Relaxed crystal structures

CrNbO4 (C2/m), relaxed in r2SCAN+U:
{"group": "C2/m", "cell": {"a": 12.337, "b": 3.871, "c": 6.605, "beta": 107.78}, "sites": [["Nb", "4i", 0.1044, 0, 0.2305], ["Cr", "4i", 0.204, 0, 0.82], ["O", "4i", 0.0545, 0, 0.8624], ["O", "4i", 0.1423, 0, 0.5143], ["O", "4i", 0.2606, 0, 0.143], ["O", "4i", 0.3631, 0, 0.8008]]}

CrNbO4 (C2/m), relaxed in r2SCAN+U:
{"group": "C2/m", "cell": {"a": 12.052, "b": 3.878, "c": 6.72, "beta": 105.79}, "sites": [["Cr", "4i", 0.1024, 0, 0.182], ["Nb", "4i", 0.1927, 0, 0.7558], ["O", "4i", 0.0655, 0, 0.876], ["O", "4i", 0.1317, 0, 0.4845], ["O", "4i", 0.2695, 0, 0.1739], ["O", "4i", 0.3625, 0, 0.8054]]}

VWO4 (C2/m), relaxed in r2SCAN+U:
{"group": "C2/m", "cell": {"a": 12.402, "b": 3.803, "c": 6.759, "beta": 106.59}, "sites": [["V", "4i", 0.0956, 0, 0.1841], ["W", "4i", 0.1938, 0, 0.7647], ["O", "4i", 0.0614, 0, 0.8708], ["O", "4i", 0.1297, 0, 0.5014], ["O", "4i", 0.2675, 0, 0.1518], ["O", "4i", 0.3561, 0, 0.7934]]}

CrTaO4 (C2/m), relaxed in r2SCAN+U:
{"group": "C2/m", "cell": {"a": 12.336, "b": 3.877, "c": 6.581, "beta": 107.75}, "sites": [["Ta", "4i", 0.1053, 0, 0.2269], ["Cr", "4i", 0.2034, 0, 0.8179], ["O", "4i", 0.0552, 0, 0.8656], ["O", "4i", 0.1423, 0, 0.5137], ["O", "4i", 0.2602, 0, 0.1445], ["O", "4i", 0.364, 0, 0.801]]}

CrMoO4 (C2/m), relaxed in r2SCAN+U:
{"group": "C2/m", "cell": {"a": 11.459, "b": 3.887, "c": 7.013, "beta": 106.08}, "sites": [["Cr", "4i", 0.1075, 0, 0.1757], ["Mo", "4i", 0.1807, 0, 0.7235], ["O", "4i", 0.0719, 0, 0.8882], ["O", "4i", 0.1221, 0, 0.4676], ["O", "4i", 0.2846, 0, 0.2168], ["O", "4i", 0.3553, 0, 0.8036]]}

NbVO4 (C2/m), relaxed in r2SCAN+U:
{"group": "C2/m", "cell": {"a": 12.403, "b": 3.819, "c": 6.793, "beta": 106.48}, "sites": [["V", "4i", 0.1022, 0, 0.186], ["Nb", "4i", 0.1893, 0, 0.762], ["O", "4i", 0.0641, 0, 0.8779], ["O", "4i", 0.1281, 0, 0.4939], ["O", "4i", 0.2709, 0, 0.1624], ["O", "4i", 0.3558, 0, 0.7913]]}
